Relaxed crystal structures

AlOCl (Pca21), relaxed in r2SCAN+rVV10:
{"group": "Pca2_1", "cell": {"a": 5.491, "b": 8.153, "c": 4.917}, "sites": [["Al", "4a", 0.0884, 0.0986, 0], ["O", "4a", 0.1266, 0.0406, 0.3472], ["Cl", "4a", 0.006, 0.6637, 0.3946]]}

RhOCl (Pmmn), relaxed in r2SCAN+rVV10:
{"group": "Pmmn", "origin": 1, "cell": {"a": 3.991, "b": 3.257, "c": 7.421}, "sites": [["Rh", "2b", 0, 0.5, 0.1177], ["O", "2a", 0, 0, 0.9383], ["Cl", "2a", 0, 0, 0.3366]]}

OsOCl2 (Immm), relaxed in r2SCAN+rVV10:
{"group": "Immm", "cell": {"a": 3.591, "b": 3.679, "c": 11.006}, "sites": [["Os", "2a", 0, 0, 0], ["O", "2d", 0.5, 0, 0.5], ["Cl", "4j", 0.5, 0, 0.1435]]}

Pd4O3Cl2 (I-4m2), relaxed in r2SCAN+rVV10:
{"group": "I-4m2", "cell": {"a": 3.138, "c": 27.909}, "sites": [["Pd", "4f", 0, 0.5, 0.0466], ["Pd", "4f", 0, 0.5, 0.8595], ["O", "2a", 0, 0, 0], ["O", "4e", 0, 0, 0.0931], ["Cl", "4e", 0, 0, 0.2003]]}

WOCl3 (P42/mnm), no spin, relaxed in r2SCAN+rVV10:
{"group": "P4_2/mnm", "cell": {"a": 10.745, "c": 3.744}, "sites": [["W", "4f", 0.098, 0.098, 0], ["O", "4g", 0.5897, 0.4103, 0], ["Cl", "4g", 0.126, 0.874, 0], ["Cl", "8i", 0.3123, 0.1017, 0]]}

Nb4O5Cl8 (C2), relaxed in r2SCAN+rVV10:
{"group": "C2", "cell": {"a": 15.74, "b": 3.868, "c": 13.076, "beta": 116.27}, "sites": [["Nb", "4c", 0.9751, 0.0285, 0.0953], ["Nb", "4c", 0.9109, 0.038, 0.3457], ["O", "4c", 0.9731, 0.4969, 0.0986], ["O", "4c", 0.9105, 0.4986, 0.3298], ["O", "2b", 0, 0.9984, 0.5], ["Cl", "4c", 0.1335, -0.0076, 0.1073], ["Cl", "4c", 0.0574, 0.9841, 0.3094], ["Cl", "4c", 0.8288, 0.9872, 0.1284], ["Cl", "4c", 0.7739, 0.9883, 0.366]]}

WO2Cl (Imm2), relaxed in r2SCAN:
{"group": "Imm2", "cell": {"a": 6.189, "b": 12.179, "c": 3.858}, "sites": [["W", "4c", 0.2034, 0, 0.03], ["O", "4c", 0.2396, 0, 0.4814], ["O", "4d", 0, 0.1161, -0.0582], ["Cl", "4d", 0, 0.6386, 0.4647]]}

Nb4O5Cl8 (P2), relaxed in r2SCAN+rVV10:
{"group": "P2", "cell": {"a": 14.501, "b": 3.868, "c": 6.742, "beta": 93.91}, "sites": [["Nb", "2e", 0.0007, 0.035, 0.2183], ["Nb", "2e", 0.44, 0.5429, 0.2444], ["O", "2e", 0.0027, 0.5036, 0.2266], ["O", "2e", 0.445, 0.0033, 0.2157], ["O", "1d", 0.5, 0.5008, 0.5], ["Cl", "2e", 0.1345, 0.9994, 0.0158], ["Cl", "2e", 0.1148, 0.9928, 0.5198], ["Cl", "2e", 0.6044, 0.4898, 0.1253], ["Cl", "2e", 0.2911, 0.4956, 0.3307]]}

TlOCl (P4/nmm), relaxed in r2SCAN:
{"group": "P4/nmm", "origin": 1, "cell": {"a": 4.204, "c": 5.852}, "sites": [["Tl", "2c", 0, 0.5, 0.1651], ["O", "2a", 0, 0, 0], ["Cl", "2c", 0, 0.5, 0.5964]]}

TlOCl (R-3m), relaxed in r2SCAN:
{"group": "R-3m", "cell": {"a": 3.719, "c": 29.429}, "sites": [["Tl", "6c", 0, 0, 0.3855], ["O", "6c", 0, 0, 0.3023], ["Cl", "6c", 0, 0, 0.112]]}

W3O4Cl8 (P1), relaxed in r2SCAN:
{"group": "P1", "cell": {"a": 12.774, "b": 3.843, "c": 8.068, "alpha": 76.2, "beta": 109.31, "gamma": 81.39}, "sites": [["W", "1a", 0.8896, 0.076, 0.048], ["W", "1a", 0.094, 0.0281, 0.9427], ["W", "1a", 0.4132, 0.7515, 0.1919], ["O", "1a", 0.8981, 0.5317, 0.0447], ["O", "1a", 0.0862, 0.4886, 0.9459], ["O", "1a", 0.4115, 0.2061, 0.1913], ["O", "1a", 0.2542, 0.8391, 0.0705], ["Cl", "1a", 0.861, 0.9007, 0.3191], ["Cl", "1a", 0.6958, 0.1954, 0.8961], ["Cl", "1a", 0.0917, 0.8216, 0.2513], ["Cl", "1a", 0.8932, 0.1773, 0.7401], ["Cl", "1a", 0.1274, 0.089, 0.6755], ["Cl", "1a", 0.4367, 0.8094, 0.9169], ["Cl", "1a", 0.6079, 0.5164, 0.3465], ["Cl", "1a", 0.3927, 0.5532, 0.4719]]}

W3O4Cl8 (P1), relaxed in r2SCAN+rVV10:
{"group": "P1", "cell": {"a": 12.521, "b": 3.822, "c": 7.828, "alpha": 75.86, "beta": 109.31, "gamma": 81.27}, "sites": [["W", "1a", 0.887, 0.077, 0.048], ["W", "1a", 0.0926, 0.0328, 0.9354], ["W", "1a", 0.4184, 0.7508, 0.1903], ["O", "1a", 0.896, 0.5368, 0.0446], ["O", "1a", 0.0844, 0.4975, 0.9385], ["O", "1a", 0.4169, 0.2086, 0.19], ["O", "1a", 0.2563, 0.8429, 0.0657], ["Cl", "1a", 0.8604, 0.8985, 0.3298], ["Cl", "1a", 0.6887, 0.2032, 0.8944], ["Cl", "1a", 0.094, 0.8223, 0.2555], ["Cl", "1a", 0.8873, 0.189, 0.7286], ["Cl", "1a", 0.1262, 0.1013, 0.6592], ["Cl", "1a", 0.4405, 0.817, 0.9051], ["Cl", "1a", 0.6172, 0.5128, 0.3492], ["Cl", "1a", 0.3976, 0.5507, 0.4796]]}

W3O4Cl8 (P2), relaxed in r2SCAN+rVV10:
{"group": "P2", "cell": {"a": 13.691, "b": 3.771, "c": 6.431, "beta": 97.55}, "sites": [["W", "2e", 0.0468, 0.04, 0.2852], ["W", "1d", 0.5, 0.5908, 0.5], ["O", "1a", 0, 0.04, 0], ["O", "2e", 0.0403, 0.54, 0.3011], ["O", "1d", 0.5, 0.0549, 0.5], ["Cl", "2e", 0.1268, 0.0398, 0.6512], ["Cl", "2e", 0.2044, 0.0401, 0.2018], ["Cl", "2e", 0.5829, 0.5352, 0.832], ["Cl", "2e", 0.6471, 0.538, 0.366]]}
